Relaxed structures from a DFT study of Hf on S's site in free-standing monolayer 1T-HfS2

They can include metastable forms and reference structures, such as a clean host or a free molecule. Learned potentials proposed many of the starting structures, and made any amorphous part.

A slab (Hf37S71, charge -1, net moment 1 μB), relaxed in HSE06:
108
Lattice="21.8967 0 0 -10.9484 18.9631 0 0 0 19" pbc="T T F"
S 1.934 0.989 7.585
S 20.016 1.094 7.912
S -0.063 4.242 7.91
S 3.763 4.247 7.916
S 10.976 16.742 7.916
S 5.536 1.04 8.023
S -7.257 16.809 8.022
S 16.394 1.081 8.119
S 7.323 4.207 8.118
S 18.194 4.245 8.069
S -1.863 7.386 8.119
S 1.833 7.383 8.052
S 5.494 7.377 8.105
S -0.004 10.539 8.144
S 3.659 10.534 8.133
S 7.312 10.528 8.148
S 5.48 13.688 8.133
S 9.131 13.677 8.105
S 12.791 13.678 8.117
S 7.296 16.845 8.052
S 3.645 16.858 8.144
S 9.132 1.053 8.165
S 12.765 1.062 8.181
S 10.956 4.215 8.191
S 14.596 4.224 8.193
S 9.139 7.369 8.17
S 12.779 7.371 8.207
S 16.413 7.371 8.193
S -3.661 10.538 8.181
S 10.961 10.525 8.17
S 14.601 10.528 8.191
S -5.47 13.689 8.165
S -1.828 13.697 8.178
S 1.824 13.696 8.161
S -3.638 16.849 8.152
S -0.003 16.858 8.178
Hf 0.122 0.056 9.085
Hf 1.837 3.029 9.078
Hf 20.03 3.184 9.321
Hf 3.558 0.053 9.351
Hf 0.04 6.277 9.448
Hf 7.359 18.95 9.449
Hf 5.382 3.11 9.463
Hf 3.637 6.243 9.474
Hf -9.127 15.909 9.463
Hf 9.187 15.854 9.474
Hf 7.237 0.01 9.563
Hf 10.928 0.002 9.615
Hf 9.066 3.148 9.597
Hf 16.411 3.143 9.592
Hf 12.746 3.157 9.622
Hf -3.641 6.34 9.592
Hf 7.27 6.283 9.558
Hf 10.931 6.319 9.623
Hf 14.595 6.322 9.642
Hf -5.485 9.507 9.622
Hf -1.811 9.473 9.576
Hf 1.839 9.457 9.551
Hf 5.48 9.453 9.57
Hf 9.12 9.484 9.596
Hf 12.766 9.498 9.623
Hf 0.001 12.64 9.596
Hf 3.667 12.632 9.578
Hf -7.318 12.699 9.596
Hf -3.662 12.659 9.615
Hf 7.327 12.653 9.571
Hf 10.967 12.687 9.558
Hf -1.844 15.813 9.615
Hf 1.827 15.803 9.596
Hf 5.504 15.803 9.552
Hf -5.515 15.851 9.563
Hf 3.664 18.955 9.576
S 1.792 5.085 10.789
S 9.264 18.029 10.792
S 3.524 2.148 10.87
S 18.377 2.105 10.901
S -1.758 5.156 10.9
S 5.423 5.23 10.948
S 10.955 14.812 10.949
S -9.218 17.995 10.871
S -5.59 17.977 10.945
S 7.233 2.107 10.989
S 10.937 2.106 11.048
S 14.63 2.094 11.034
S 16.457 5.247 11.035
S 9.09 5.259 11.033
S -3.622 8.406 11.034
S 0.02 8.356 10.952
S 3.64 8.362 10.954
S 7.287 8.41 11.009
S -5.479 11.599 11.048
S -1.815 11.571 11.026
S 1.838 11.559 11.001
S 5.486 11.581 10.998
S 9.133 11.608 11.009
S 12.763 11.622 11.033
S 0.009 14.744 11.032
S -7.331 14.805 10.989
S -3.674 14.769 11.028
S 3.681 14.753 11.002
S 7.352 14.79 10.955
S -1.854 17.921 11.028
S 1.844 17.91 11.026
S 5.547 17.928 10.953
S 12.769 5.261 11.065
S 10.94 8.433 11.052
S 14.602 8.435 11.065
Hf 1.266 1.374 11.415

A slab (Hf37S71, charge -2), relaxed in r2SCAN+rVV10:
108
Lattice="21.7999 0 0 -10.8999 18.8793 0 0 0 19" pbc="T T F"
S 19.858 0.977 7.598
S 1.893 1.071 7.888
S 0.058 4.25 7.888
S 18.068 4.227 7.881
S 10.879 16.68 7.881
S 16.285 1.025 7.998
S 3.673 4.218 8.032
S -1.827 7.353 8.048
S 7.214 16.737 7.998
S -7.262 16.767 8.048
S 12.707 1.045 8.148
S 5.481 1.07 8.104
S 14.508 4.19 8.088
S 12.705 7.337 8.15
S 16.339 7.345 8.096
S 1.851 7.357 8.104
S -3.64 10.488 8.138
S -0.001 10.492 8.145
S 10.89 10.48 8.149
S 14.526 10.484 8.14
S -5.454 13.629 8.138
S 5.441 13.628 8.148
S 9.066 13.616 8.088
S 12.714 13.624 8.095
S -3.631 16.779 8.145
S 3.617 16.772 8.138
S 9.09 1.051 8.168
S 7.266 4.203 8.167
S 10.891 4.194 8.165
S 5.456 7.337 8.167
S 9.079 7.339 8.182
S 3.639 10.493 8.167
S 7.262 10.48 8.165
S -1.818 13.634 8.167
S 1.814 13.634 8.175
S -0.002 16.78 8.175
Hf 21.684 0.067 9.089
Hf 19.984 3.013 9.089
Hf 1.827 3.152 9.307
Hf 18.243 0.044 9.364
Hf 16.451 3.096 9.44
Hf -0.04 6.238 9.44
Hf 9.091 15.847 9.44
Hf -7.334 18.872 9.44
Hf 14.601 0.018 9.549
Hf 14.57 6.248 9.542
Hf 18.185 6.192 9.468
Hf 10.879 12.641 9.541
Hf 5.5 15.782 9.549
Hf 12.639 15.799 9.468
Hf 10.92 0.004 9.61
Hf 5.443 3.13 9.567
Hf 9.109 3.145 9.604
Hf 12.783 3.133 9.577
Hf 3.616 6.295 9.567
Hf 7.266 6.292 9.614
Hf 10.921 6.291 9.602
Hf -1.832 9.403 9.562
Hf 1.804 9.423 9.575
Hf 12.719 9.441 9.584
Hf 16.346 9.404 9.573
Hf 5.462 9.462 9.604
Hf 9.092 9.458 9.601
Hf -3.653 12.575 9.59
Hf -0.001 12.58 9.604
Hf 3.647 12.602 9.61
Hf 14.5 12.6 9.572
Hf 7.288 12.651 9.577
Hf -5.489 15.738 9.562
Hf -1.822 15.735 9.604
Hf 1.842 15.747 9.614
Hf -3.654 18.876 9.576
S -1.773 5.048 10.801
S -9.231 17.966 10.801
S 3.498 2.105 10.896
S 18.288 2.138 10.859
S 1.755 5.123 10.895
S 16.398 5.2 10.945
S 10.886 14.747 10.945
S 5.56 17.893 10.948
S 9.18 17.915 10.859
S 7.228 2.094 11.024
S 10.912 2.101 11.037
S 14.599 2.101 10.985
S 5.416 5.224 11.016
S 9.086 5.239 11.049
S 12.752 5.234 11.018
S -3.625 8.313 10.964
S -0.016 8.313 10.959
S 3.611 8.358 11.024
S 7.264 8.395 11.049
S 10.906 8.394 11.043
S 14.543 8.368 11.005
S -5.466 11.528 11.007
S -1.829 11.505 11.015
S 1.813 11.518 11.031
S 5.459 11.545 11.037
S 9.093 11.573 11.017
S 12.702 11.557 11.005
S -7.33 14.729 10.964
S -3.667 14.688 11.015
S -0.007 14.679 11.041
S 3.662 14.704 11.027
S 7.303 14.738 10.985
S -1.834 17.836 11.031
S 1.849 17.845 11.027
S -5.525 17.855 10.959
Hf 20.549 1.375 11.402

A slab (Hf37S71, charge -2), relaxed in r2SCAN+rVV10:
108
Lattice="21.7999 0 0 -10.8999 18.8793 0 0 0 19" pbc="T T F"
S 1.94 0.978 7.598
S 19.907 1.071 7.886
S 3.731 4.227 7.879
S -0.057 4.25 7.886
S 10.922 16.683 7.878
S 5.515 1.025 7.995
S 18.127 4.218 8.03
S 1.827 7.352 8.045
S -7.214 16.737 7.994
S 7.263 16.767 8.044
S 9.094 1.045 8.144
S 16.319 1.071 8.101
S 7.292 4.19 8.085
S 5.461 7.344 8.093
S 9.096 7.337 8.147
S -1.851 7.357 8.102
S 0.001 10.491 8.142
S 3.64 10.487 8.134
S 7.275 10.483 8.136
S 10.91 10.48 8.146
S -5.441 13.627 8.144
S 5.454 13.629 8.133
S 9.087 13.624 8.091
S 12.734 13.616 8.084
S -3.616 16.772 8.134
S 3.631 16.78 8.141
S 12.711 1.051 8.164
S 10.91 4.195 8.163
S 14.535 4.203 8.166
S 12.722 7.339 8.18
S 16.344 7.337 8.166
S -3.638 10.492 8.165
S 14.539 10.48 8.163
S -1.814 13.633 8.17
S 1.819 13.633 8.163
S 0.002 16.78 8.17
Hf 0.115 0.068 9.091
Hf 1.816 3.013 9.091
Hf 19.973 3.152 9.304
Hf 3.558 0.044 9.361
Hf 5.348 3.095 9.437
Hf 0.04 6.238 9.437
Hf -9.09 15.847 9.436
Hf 7.334 18.872 9.436
Hf 7.2 0.018 9.545
Hf 3.615 6.191 9.466
Hf 7.23 6.248 9.539
Hf 10.921 12.642 9.538
Hf -5.499 15.781 9.544
Hf 9.162 15.8 9.464
Hf 10.88 0.003 9.606
Hf 9.016 3.132 9.574
Hf 12.691 3.145 9.602
Hf 16.356 3.13 9.565
Hf -3.616 6.295 9.565
Hf 10.879 6.291 9.599
Hf 14.534 6.293 9.613
Hf -1.804 9.423 9.573
Hf 1.832 9.403 9.559
Hf 5.454 9.404 9.569
Hf 9.081 9.441 9.581
Hf -5.462 9.463 9.602
Hf 12.708 9.459 9.599
Hf -3.646 12.601 9.606
Hf 0.001 12.58 9.599
Hf 3.654 12.574 9.585
Hf 7.3 12.601 9.568
Hf -7.288 12.651 9.573
Hf -1.841 15.747 9.609
Hf 1.822 15.734 9.599
Hf 5.49 15.738 9.558
Hf 3.654 18.876 9.572
S 1.773 5.049 10.8
S 9.23 17.966 10.799
S 3.513 2.138 10.857
S 18.302 2.104 10.893
S -1.755 5.123 10.893
S 5.402 5.199 10.943
S 10.914 14.748 10.941
S -9.178 17.914 10.857
S -5.558 17.893 10.944
S 7.202 2.1 10.981
S 10.889 2.1 11.034
S 14.573 2.094 11.022
S 9.048 5.234 11.015
S 12.714 5.239 11.047
S 16.385 5.224 11.015
S 0.016 8.314 10.956
S 3.626 8.313 10.961
S -3.611 8.358 11.022
S 7.257 8.368 11.002
S 10.894 8.394 11.041
S 14.536 8.396 11.047
S -5.458 11.546 11.034
S -1.813 11.519 11.028
S 1.83 11.506 11.011
S 5.467 11.528 11.002
S 9.098 11.558 11.001
S 12.708 11.574 11.014
S -7.302 14.739 10.981
S -3.661 14.704 11.022
S 0.008 14.679 11.036
S 3.667 14.688 11.01
S 7.33 14.73 10.96
S -1.848 17.844 11.022
S 1.835 17.836 11.027
S 5.525 17.855 10.955
Hf 1.253 1.374 11.402

A slab (Hf37S71, charge -2, net moment 2 μB), relaxed in r2SCAN+rVV10:
108
Lattice="21.7999 0 0 -10.8999 18.8793 0 0 0 19" pbc="T T F"
S 19.86 0.98 7.605
S 1.89 1.097 7.946
S 0.077 4.235 7.947
S 18.043 4.24 7.96
S 10.877 16.651 7.958
S 16.271 1.044 8.055
S 3.689 4.228 8.131
S -1.825 7.354 8.117
S 7.222 16.716 8.054
S -7.26 16.769 8.118
S 5.481 1.077 8.175
S 9.087 1.059 8.245
S 12.697 1.053 8.214
S 14.499 4.191 8.175
S 12.701 7.338 8.245
S 16.327 7.347 8.17
S 1.856 7.355 8.175
S -3.645 10.487 8.207
S 0 10.489 8.208
S 3.644 10.486 8.244
S 10.889 10.477 8.244
S 14.519 10.481 8.22
S -5.458 13.627 8.208
S -1.822 13.633 8.225
S 1.814 13.631 8.236
S 5.443 13.616 8.213
S 9.062 13.607 8.174
S 12.71 13.613 8.171
S -3.633 16.782 8.209
S -0.005 16.782 8.237
S 3.614 16.771 8.192
S 7.27 4.204 8.259
S 10.889 4.201 8.257
S 5.459 7.341 8.259
S 9.078 7.339 8.273
S 7.266 10.476 8.256
Hf 21.7 0.05 9.076
Hf 19.977 3.034 9.084
Hf 18.222 0.032 9.352
Hf 1.851 3.167 9.39
Hf 16.424 3.109 9.516
Hf 18.18 6.217 9.541
Hf -0.035 6.256 9.515
Hf 9.087 15.815 9.514
Hf 12.658 15.782 9.542
Hf -7.317 18.869 9.516
Hf 14.58 0.006 9.608
Hf 14.561 6.26 9.635
Hf -1.836 9.411 9.627
Hf 1.801 9.43 9.646
Hf 10.885 12.626 9.634
Hf -5.485 15.731 9.628
Hf 5.478 15.771 9.607
Hf -3.65 18.871 9.647
Hf 10.914 0.001 9.678
Hf 5.456 3.132 9.661
Hf 9.103 3.143 9.696
Hf 12.764 3.138 9.667
Hf 3.623 6.306 9.66
Hf 7.267 6.294 9.713
Hf 10.915 6.292 9.702
Hf 12.719 9.441 9.679
Hf 16.344 9.41 9.65
Hf 5.456 9.459 9.695
Hf 9.089 9.453 9.702
Hf -3.653 12.575 9.658
Hf -0.006 12.58 9.666
Hf 3.64 12.598 9.677
Hf 7.282 12.631 9.665
Hf 14.505 12.596 9.651
Hf -1.825 15.731 9.667
Hf 1.826 15.739 9.668
S -1.775 5.031 10.845
S -9.251 17.976 10.843
S 18.311 2.111 10.885
S 9.168 17.946 10.882
S 3.499 2.09 10.971
S 14.604 2.093 11.048
S 1.742 5.132 10.971
S 16.405 5.195 11.019
S -3.623 8.317 11.043
S -0.02 8.312 11.028
S -7.326 14.731 11.044
S 7.298 14.747 11.047
S 10.884 14.756 11.018
S -5.53 17.853 11.029
S 5.568 17.898 10.986
S 7.229 2.087 11.115
S 10.91 2.09 11.121
S 5.412 5.223 11.115
S 9.081 5.236 11.144
S 12.75 5.232 11.118
S 3.604 8.365 11.114
S 7.258 8.394 11.144
S 10.907 8.395 11.142
S 14.545 8.368 11.094
S -5.464 11.529 11.089
S -1.831 11.505 11.081
S 1.806 11.519 11.104
S 5.448 11.55 11.12
S 9.089 11.573 11.117
S 12.702 11.56 11.094
S -3.669 14.687 11.082
S -0.008 14.68 11.107
S 3.656 14.707 11.087
S -1.838 17.831 11.105
S 1.848 17.839 11.088
Hf 20.619 1.412 11.395

A slab (Hf37S71, charge -2), relaxed in HSE06:
108
Lattice="21.8967 0 0 -10.9484 18.9631 0 0 0 19" pbc="T T F"
S 1.951 0.98 7.59
S 3.737 4.242 7.85
S 19.998 1.075 7.871
S -0.056 4.268 7.87
S 10.968 16.767 7.851
S 5.538 1.017 7.971
S 18.216 4.232 8.014
S 1.833 7.386 8.02
S -7.236 16.819 7.972
S 7.293 16.843 8.02
S 9.134 1.04 8.119
S 12.768 1.05 8.14
S 16.393 1.073 8.078
S 7.317 4.198 8.05
S 10.959 4.207 8.126
S 14.603 4.217 8.134
S -1.856 7.39 8.079
S 5.482 7.376 8.052
S 9.136 7.368 8.101
S 12.783 7.369 8.135
S 16.423 7.368 8.134
S -3.649 10.541 8.141
S 0 10.54 8.121
S 3.654 10.536 8.104
S 7.303 10.532 8.096
S 10.96 10.528 8.101
S 14.609 10.53 8.126
S -5.457 13.693 8.119
S 1.825 13.695 8.142
S 5.475 13.692 8.105
S 9.127 13.688 8.053
S 12.796 13.688 8.051
S -3.63 16.845 8.12
S 3.645 16.853 8.121
S -1.82 13.697 8.155
S 0.001 16.851 8.155
Hf 0.133 0.073 9.093
Hf 1.829 3.01 9.09
Hf -1.818 3.157 9.286
Hf 3.556 0.054 9.377
Hf 5.34 3.082 9.405
Hf 3.633 6.209 9.427
Hf 0.044 6.258 9.41
Hf 9.213 15.873 9.427
Hf -9.123 15.959 9.405
Hf 7.376 18.957 9.41
Hf 7.219 0.02 9.521
Hf 9.046 3.142 9.531
Hf 16.434 3.143 9.532
Hf -3.628 6.32 9.533
Hf 7.256 6.263 9.487
Hf 10.925 6.316 9.547
Hf 1.842 9.443 9.53
Hf 5.48 9.442 9.528
Hf -1.81 9.465 9.547
Hf 9.122 9.483 9.529
Hf 12.766 9.504 9.547
Hf -7.322 12.718 9.531
Hf 7.336 12.657 9.528
Hf 10.977 12.709 9.488
Hf 5.516 15.807 9.53
Hf -5.532 15.862 9.521
Hf 3.671 18.958 9.547
Hf 10.925 0.003 9.582
Hf 12.747 3.157 9.565
Hf 14.599 6.32 9.57
Hf -5.484 9.506 9.565
Hf 0.002 12.637 9.578
Hf 3.671 12.629 9.557
Hf -3.664 12.661 9.583
Hf -1.852 15.818 9.595
Hf 1.83 15.804 9.577
S 3.537 2.161 10.841
S 1.791 5.088 10.773
S -9.226 17.981 10.842
S 9.261 18.029 10.774
S 7.236 2.113 10.945
S 18.38 2.112 10.865
S -1.763 5.15 10.865
S 5.431 5.225 10.897
S 0.018 8.353 10.924
S 3.648 8.351 10.918
S 7.296 8.402 10.947
S 9.145 11.604 10.947
S -7.336 14.8 10.945
S 7.365 14.789 10.918
S 10.963 14.808 10.898
S 5.548 17.932 10.924
S -5.57 17.965 10.933
S 10.936 2.116 10.995
S 14.635 2.106 10.984
S 16.456 5.248 10.976
S 9.09 5.259 10.963
S 12.769 5.266 10.998
S -3.63 8.396 10.985
S 10.943 8.431 10.981
S 14.597 8.432 10.998
S -5.488 11.595 10.996
S -1.82 11.568 11
S 1.842 11.555 10.98
S 5.498 11.575 10.961
S 12.763 11.622 10.963
S 0.011 14.743 11.012
S -3.677 14.766 10.998
S 3.687 14.75 10.98
S -1.853 17.926 10.997
S 1.845 17.915 11
Hf 1.312 1.351 11.41

A slab (Hf37S71, charge +2, net moment 2 μB), relaxed in HSE06:
108
Lattice="21.8967 0 0 -10.9484 18.9631 0 0 0 19" pbc="T T F"
S 1.923 0.991 7.644
S 19.985 1.113 7.863
S -0.098 4.26 7.856
S 3.807 4.291 7.918
S 10.963 16.69 7.931
S 5.551 1.095 8.019
S -7.301 16.768 8.027
S 16.376 1.097 8.141
S 18.151 4.269 8.094
S -1.886 7.392 8.143
S 1.846 7.387 8.098
S -3.633 16.845 8.149
S 7.296 16.829 8.096
S 9.155 1.086 8.201
S 12.769 1.086 8.229
S 7.377 4.26 8.183
S 5.523 7.388 8.211
S -3.68 10.521 8.233
S -0.004 10.532 8.185
S 3.677 10.529 8.209
S 9.137 13.647 8.212
S 12.772 13.613 8.194
S -5.489 13.653 8.206
S -1.828 13.68 8.199
S 1.836 13.687 8.205
S 5.491 13.672 8.208
S 0.011 16.864 8.197
S 3.648 16.859 8.182
S 10.96 4.242 8.293
S 14.578 4.244 8.269
S 9.148 7.38 8.309
S 12.767 7.38 8.336
S 16.388 7.378 8.271
S 7.326 10.518 8.274
S 10.957 10.513 8.311
S 14.58 10.515 8.298
Hf 1.833 3.166 8.93
Hf 10.945 18.96 8.953
Hf -7.234 18.928 9.212
Hf 19.98 3.213 9.3
Hf 5.537 3.216 9.442
Hf -0.004 6.327 9.449
Hf 7.288 18.961 9.449
Hf 3.646 6.309 9.527
Hf 12.753 15.727 9.457
Hf 9.129 15.812 9.528
Hf 16.391 3.156 9.645
Hf -3.662 6.349 9.647
Hf -1.818 9.482 9.616
Hf 1.829 9.478 9.594
Hf -3.637 12.631 9.644
Hf 0.009 12.637 9.629
Hf 3.654 12.638 9.645
Hf -5.45 15.777 9.57
Hf -1.811 15.794 9.604
Hf 1.832 15.795 9.628
Hf 5.477 15.799 9.592
Hf -3.613 18.955 9.565
Hf 0.016 18.957 9.641
Hf 3.651 18.956 9.613
Hf 9.146 3.157 9.698
Hf 12.771 3.163 9.709
Hf 7.311 6.346 9.7
Hf 5.471 9.48 9.672
Hf 9.124 9.482 9.748
Hf 16.419 9.482 9.713
Hf -7.286 12.627 9.705
Hf 7.298 12.644 9.67
Hf 10.932 12.62 9.703
Hf 10.954 6.323 9.773
Hf 14.594 6.323 9.751
Hf 12.774 9.477 9.775
S 1.762 5.005 10.744
S 9.305 18.086 10.749
S 3.451 2.077 10.763
S -9.198 18.119 10.777
S 18.396 2.1 10.896
S -1.744 5.139 10.898
S -5.592 17.981 10.872
S 7.207 2.101 10.991
S 5.397 5.184 10.995
S 0.014 8.333 10.982
S 3.614 8.346 11.026
S -7.339 14.835 11
S -3.67 14.779 11.041
S 7.348 14.819 11.025
S 10.976 14.858 11.002
S -1.86 17.913 11.039
S 5.558 17.942 10.982
S 10.942 2.081 11.118
S 14.641 2.081 11.092
S 9.088 5.244 11.15
S 16.477 5.235 11.104
S -3.606 8.401 11.095
S 7.266 8.414 11.146
S -5.455 11.607 11.122
S -1.813 11.572 11.065
S 1.824 11.556 11.054
S 5.468 11.591 11.096
S 9.117 11.624 11.147
S -0.003 14.75 11.054
S 3.675 14.764 11.054
S 1.843 17.907 11.062
S 12.784 5.244 11.179
S 10.939 8.433 11.199
S 14.623 8.429 11.181
S 12.774 11.631 11.154
Hf 1.127 1.482 11.356

A slab (Hf37S71), relaxed in HSE06:
108
Lattice="21.8967 0 0 -10.9484 18.9631 0 0 0 19" pbc="T T F"
S 1.922 0.996 7.572
S 20.021 1.107 7.951
S -0.072 4.233 7.951
S 3.786 4.256 7.99
S 10.981 16.718 7.99
S 5.538 1.077 8.076
S 18.168 4.261 8.126
S 1.834 7.381 8.108
S -7.287 16.788 8.078
S 7.298 16.845 8.106
S 9.134 1.07 8.224
S 12.765 1.075 8.238
S 16.393 1.089 8.175
S 7.334 4.224 8.201
S -1.87 7.383 8.178
S 5.508 7.38 8.189
S -3.672 10.532 8.243
S -0.005 10.534 8.194
S 3.664 10.531 8.195
S 7.321 10.523 8.235
S -5.483 13.678 8.227
S -1.833 13.692 8.22
S 1.827 13.694 8.208
S 5.485 13.685 8.194
S 9.137 13.664 8.189
S 12.783 13.66 8.204
S -3.644 16.852 8.191
S -0.002 16.864 8.218
S 3.647 16.86 8.191
S 10.955 4.227 8.278
S 14.59 4.233 8.271
S 9.143 7.371 8.272
S 12.774 7.375 8.307
S 16.403 7.374 8.273
S 10.962 10.521 8.273
S 14.591 10.524 8.282
Hf 0.112 0.056 9.079
Hf 1.834 3.035 9.077
Hf 3.575 0.043 9.284
Hf 19.994 3.206 9.351
Hf 5.437 3.161 9.528
Hf 0.035 6.286 9.503
Hf 3.628 6.262 9.537
Hf -9.143 15.836 9.529
Hf 9.164 15.851 9.536
Hf 7.347 18.951 9.501
Hf 7.262 0 9.613
Hf -1.811 9.475 9.628
Hf 1.835 9.464 9.606
Hf 5.472 9.461 9.643
Hf 0.002 12.639 9.639
Hf 3.662 12.635 9.634
Hf 7.316 12.654 9.643
Hf -5.492 15.834 9.616
Hf -1.832 15.807 9.645
Hf 1.828 15.802 9.637
Hf 5.495 15.803 9.604
Hf 3.662 18.955 9.624
Hf 10.938 0.001 9.66
Hf 16.398 3.145 9.663
Hf 9.093 3.152 9.685
Hf 12.752 3.158 9.699
Hf 7.285 6.313 9.66
Hf 10.94 6.32 9.732
Hf 14.596 6.322 9.735
Hf -3.648 6.351 9.665
Hf -5.482 9.501 9.703
Hf 9.118 9.485 9.697
Hf 12.77 9.49 9.733
Hf -7.307 12.673 9.688
Hf -3.656 12.651 9.664
Hf 10.949 12.659 9.661
S 1.788 5.068 10.824
S 9.277 18.041 10.824
S 3.51 2.101 10.897
S 18.385 2.104 10.947
S -1.753 5.149 10.948
S -9.188 18.035 10.898
S -5.613 17.991 10.942
S 7.23 2.099 11.042
S 5.41 5.221 11.022
S 0.019 8.353 11.005
S 3.63 8.364 11.02
S -7.327 14.814 11.045
S 7.344 14.799 11.018
S 10.956 14.829 11.023
S 5.548 17.932 11.002
S 10.939 2.093 11.118
S 14.631 2.084 11.101
S 16.464 5.243 11.112
S 9.089 5.256 11.127
S -3.614 8.41 11.104
S 7.275 8.416 11.105
S -5.467 11.604 11.122
S -1.813 11.575 11.075
S 1.831 11.562 11.053
S 5.477 11.588 11.067
S 9.122 11.615 11.106
S 12.765 11.625 11.13
S 0.004 14.748 11.071
S -3.671 14.776 11.071
S 3.676 14.758 11.052
S -1.858 17.916 11.069
S 1.842 17.907 11.072
S 12.774 5.252 11.157
S 10.936 8.435 11.155
S 14.611 8.434 11.159
Hf 1.219 1.404 11.428

A slab (Hf37S71, charge +2, net moment 2 μB), relaxed in rev-vdW-DF2:
108
Lattice="21.7761 0 0 -10.888 18.8586 0 0 0 19" pbc="T T F"
S 1.909 0.993 7.613
S 19.899 1.101 7.817
S -0.078 4.218 7.817
S 3.77 4.249 7.896
S 10.909 16.611 7.897
S 5.522 1.086 7.969
S 18.004 4.274 7.991
S 1.837 7.34 8.035
S -7.253 16.675 7.971
S 7.266 16.74 8.035
S 9.099 1.084 8.139
S 16.284 1.095 8.074
S 7.332 4.235 8.131
S -1.88 7.352 8.075
S -0.002 10.472 8.108
S 3.658 10.468 8.138
S 12.701 13.534 8.133
S -5.463 13.579 8.141
S -1.82 13.605 8.123
S 1.828 13.612 8.126
S 5.467 13.6 8.139
S -3.614 16.754 8.083
S 0.01 16.775 8.122
S 3.633 16.767 8.107
S 12.694 1.086 8.159
S 10.892 4.223 8.232
S 14.485 4.229 8.202
S 5.486 7.34 8.154
S 16.283 7.344 8.203
S -3.668 10.466 8.161
S 7.287 10.461 8.211
S 14.492 10.457 8.234
S 9.09 13.58 8.156
S 9.092 7.34 8.253
S 12.687 7.344 8.276
S 10.893 10.459 8.254
Hf 1.823 3.138 8.953
Hf -10.879 18.853 8.953
Hf 19.802 3.235 9.188
Hf -7.199 18.824 9.178
Hf 5.509 3.191 9.421
Hf -0.004 6.298 9.405
Hf 12.694 15.635 9.422
Hf 7.247 18.856 9.405
Hf 3.621 6.272 9.5
Hf 1.82 9.426 9.541
Hf -5.416 15.692 9.525
Hf -1.799 15.707 9.546
Hf 5.449 15.713 9.541
Hf 9.082 15.73 9.501
Hf -3.595 18.846 9.524
Hf 16.271 3.14 9.599
Hf -3.657 6.341 9.599
Hf -1.808 9.437 9.553
Hf 5.44 9.426 9.624
Hf -3.618 12.565 9.589
Hf 0.01 12.57 9.565
Hf 3.637 12.568 9.588
Hf 7.26 12.578 9.625
Hf 1.822 15.708 9.564
Hf 3.627 18.849 9.552
Hf 0.012 18.853 9.587
Hf 9.087 3.139 9.66
Hf 12.683 3.148 9.66
Hf 7.266 6.311 9.665
Hf 10.886 6.291 9.734
Hf 14.503 6.295 9.708
Hf 9.068 9.432 9.706
Hf 12.697 9.428 9.735
Hf 16.318 9.443 9.662
Hf -7.249 12.563 9.662
Hf 10.87 12.554 9.668
S 1.738 4.994 10.747
S 9.247 18 10.747
S 3.47 2.066 10.788
S 18.296 2.111 10.841
S -1.753 5.101 10.841
S -9.129 17.962 10.788
S 0.008 8.293 10.947
S 5.524 17.848 10.946
S -5.565 17.881 10.855
S 7.175 2.08 10.977
S 5.365 5.159 10.982
S 3.587 8.308 11
S -1.8 11.511 11.021
S 1.812 11.496 11.012
S -7.287 14.749 10.979
S -3.642 14.696 11.006
S 0.002 14.667 11.01
S 3.653 14.685 11.011
S 7.301 14.741 11
S 10.917 14.776 10.983
S -1.846 17.809 11.005
S 1.834 17.806 11.019
S 10.882 2.064 11.089
S 14.554 2.066 11.058
S 9.035 5.214 11.128
S 16.381 5.21 11.067
S -3.585 8.363 11.059
S 7.22 8.372 11.122
S -5.42 11.545 11.091
S 5.433 11.531 11.061
S 9.062 11.563 11.123
S 12.704 11.57 11.13
S 12.709 5.214 11.151
S 10.875 8.389 11.175
S 14.541 8.387 11.152
Hf 1.209 1.397 11.387
